Relaxed structures from a DFT study of Cu on Mo's site in Mo (Im-3m)

They can include metastable forms and reference structures, such as a clean host or a free molecule. Learned potentials proposed many of the starting structures, and made any amorphous part.

A periodic cell (CuMo215), relaxed in r2SCAN:
216
Lattice="-9.4532 9.4532 9.4532 9.4532 -9.4532 9.4532 9.4532 9.4532 -9.4532" pbc="T T T"
Mo 7.867 7.867 -7.867
Mo 6.301 6.301 -6.301
Mo 9.453 6.302 -6.302
Mo 6.302 9.453 -6.302
Mo 4.727 4.727 -4.727
Mo 7.879 4.73 -4.73
Mo 11.027 4.73 -4.73
Mo 4.73 7.879 -4.73
Mo 7.879 7.879 -4.726
Mo 4.73 11.027 -4.73
Mo 3.152 3.152 -3.152
Mo 6.299 3.15 -3.15
Mo 9.453 3.15 -3.15
Mo 12.607 3.15 -3.15
Mo 3.15 6.299 -3.15
Mo 6.303 6.303 -3.154
Mo 9.453 6.303 -3.152
Mo 3.15 9.453 -3.15
Mo 6.303 9.453 -3.152
Mo 3.15 12.607 -3.15
Mo 1.586 1.586 -1.586
Mo 4.727 1.574 -1.574
Mo 7.877 1.575 -1.575
Mo 11.029 1.575 -1.575
Mo 14.179 1.574 -1.574
Mo 1.574 4.727 -1.574
Mo 4.723 4.723 -1.574
Mo 7.877 4.727 -1.577
Mo 11.03 4.727 -1.577
Mo 1.575 7.877 -1.575
Mo 4.727 7.877 -1.577
Mo 7.878 7.878 -1.576
Mo 1.575 11.029 -1.575
Mo 4.727 11.03 -1.577
Mo 1.574 14.179 -1.574
Cu 0 0 0
Mo 3.096 0 0
Mo 6.285 0 0
Mo 9.453 0 0
Mo 12.621 0 0
Mo 15.811 0 0
Mo 0 3.096 0
Mo 3.151 3.151 0
Mo 6.301 3.15 0
Mo 9.453 3.151 0
Mo 12.605 3.15 0
Mo 0 6.285 0
Mo 3.15 6.301 0
Mo 6.303 6.303 0
Mo 9.453 6.302 0
Mo 0 9.453 0
Mo 3.151 9.453 0
Mo 6.302 9.453 0
Mo 0 12.621 0
Mo 3.15 12.605 0
Mo 0 15.811 0
Mo 1.586 -1.586 1.586
Mo 4.727 -1.574 1.574
Mo 7.877 -1.575 1.575
Mo 11.029 -1.575 1.575
Mo 14.179 -1.574 1.574
Mo -1.586 1.586 1.586
Mo 1.586 1.586 1.586
Mo 4.727 1.574 1.574
Mo 7.877 1.575 1.575
Mo 11.029 1.575 1.575
Mo 14.179 1.574 1.574
Mo -1.574 4.727 1.574
Mo 1.574 4.727 1.574
Mo 4.723 4.723 1.574
Mo 7.877 4.727 1.577
Mo 11.03 4.727 1.577
Mo -1.575 7.877 1.575
Mo 1.575 7.877 1.575
Mo 4.727 7.877 1.577
Mo 7.878 7.878 1.576
Mo -1.575 11.029 1.575
Mo 1.575 11.029 1.575
Mo 4.727 11.03 1.577
Mo -1.574 14.179 1.574
Mo 1.574 14.179 1.574
Mo 0 0 3.096
Mo 3.152 -3.152 3.152
Mo 6.299 -3.15 3.15
Mo 9.453 -3.15 3.15
Mo 12.607 -3.15 3.15
Mo 3.151 0 3.151
Mo 6.301 0 3.15
Mo 9.453 0 3.151
Mo 12.605 0 3.15
Mo -3.152 3.152 3.152
Mo 0 3.151 3.151
Mo 3.152 3.152 3.152
Mo 6.299 3.15 3.15
Mo 9.453 3.15 3.15
Mo 12.607 3.15 3.15
Mo -3.15 6.299 3.15
Mo 0 6.301 3.15
Mo 3.15 6.299 3.15
Mo 6.303 6.303 3.154
Mo 9.453 6.303 3.152
Mo -3.15 9.453 3.15
Mo 0 9.453 3.151
Mo 3.15 9.453 3.15
Mo 6.303 9.453 3.152
Mo -3.15 12.607 3.15
Mo 0 12.605 3.15
Mo 3.15 12.607 3.15
Mo 4.727 -4.727 4.727
Mo 7.879 -4.73 4.73
Mo 11.027 -4.73 4.73
Mo 1.574 -1.574 4.727
Mo 4.723 -1.574 4.723
Mo 7.877 -1.577 4.727
Mo 11.03 -1.577 4.727
Mo -1.574 1.574 4.727
Mo 1.574 1.574 4.727
Mo 4.723 1.574 4.723
Mo 7.877 1.577 4.727
Mo 11.03 1.577 4.727
Mo -4.727 4.727 4.727
Mo -1.574 4.723 4.723
Mo 1.574 4.723 4.723
Mo 4.727 4.727 4.727
Mo 7.879 4.73 4.73
Mo 11.027 4.73 4.73
Mo -4.73 7.879 4.73
Mo -1.577 7.877 4.727
Mo 1.577 7.877 4.727
Mo 4.73 7.879 4.73
Mo 7.879 7.879 4.726
Mo -4.73 11.027 4.73
Mo -1.577 11.03 4.727
Mo 1.577 11.03 4.727
Mo 4.73 11.027 4.73
Mo 6.301 -6.301 6.301
Mo 9.453 -6.302 6.302
Mo 3.15 -3.15 6.299
Mo 6.303 -3.154 6.303
Mo 9.453 -3.152 6.303
Mo 0 0 6.285
Mo 3.15 0 6.301
Mo 6.303 0 6.303
Mo 9.453 0 6.302
Mo -3.15 3.15 6.299
Mo 0 3.15 6.301
Mo 3.15 3.15 6.299
Mo 6.303 3.154 6.303
Mo 9.453 3.152 6.303
Mo -6.301 6.301 6.301
Mo -3.154 6.303 6.303
Mo 0 6.303 6.303
Mo 3.154 6.303 6.303
Mo 6.301 6.301 6.301
Mo 9.453 6.302 6.302
Mo -6.302 9.453 6.302
Mo -3.152 9.453 6.303
Mo 0 9.453 6.302
Mo 3.152 9.453 6.303
Mo 6.302 9.453 6.302
Mo 7.867 -7.867 7.867
Mo 4.73 -4.73 7.879
Mo 7.879 -4.726 7.879
Mo 1.575 -1.575 7.877
Mo 4.727 -1.577 7.877
Mo 7.878 -1.576 7.878
Mo -1.575 1.575 7.877
Mo 1.575 1.575 7.877
Mo 4.727 1.577 7.877
Mo 7.878 1.576 7.878
Mo -4.73 4.73 7.879
Mo -1.577 4.727 7.877
Mo 1.577 4.727 7.877
Mo 4.73 4.73 7.879
Mo 7.879 4.726 7.879
Mo -7.867 7.867 7.867
Mo -4.726 7.879 7.879
Mo -1.576 7.878 7.878
Mo 1.576 7.878 7.878
Mo 4.726 7.879 7.879
Mo 7.867 7.867 7.867
Mo 6.302 -6.302 9.453
Mo 3.15 -3.15 9.453
Mo 6.303 -3.152 9.453
Mo 0 0 9.453
Mo 3.151 0 9.453
Mo 6.302 0 9.453
Mo -3.15 3.15 9.453
Mo 0 3.151 9.453
Mo 3.15 3.15 9.453
Mo 6.303 3.152 9.453
Mo -6.302 6.302 9.453
Mo -3.152 6.303 9.453
Mo 0 6.302 9.453
Mo 3.152 6.303 9.453
Mo 6.302 6.302 9.453
Mo 4.73 -4.73 11.027
Mo 1.575 -1.575 11.029
Mo 4.727 -1.577 11.03
Mo -1.575 1.575 11.029
Mo 1.575 1.575 11.029
Mo 4.727 1.577 11.03
Mo -4.73 4.73 11.027
Mo -1.577 4.727 11.03
Mo 1.577 4.727 11.03
Mo 4.73 4.73 11.027
Mo 3.15 -3.15 12.607
Mo 0 0 12.621
Mo 3.15 0 12.605
Mo -3.15 3.15 12.607
Mo 0 3.15 12.605
Mo 3.15 3.15 12.607
Mo 1.574 -1.574 14.179
Mo -1.574 1.574 14.179
Mo 1.574 1.574 14.179
Mo 0 0 15.811
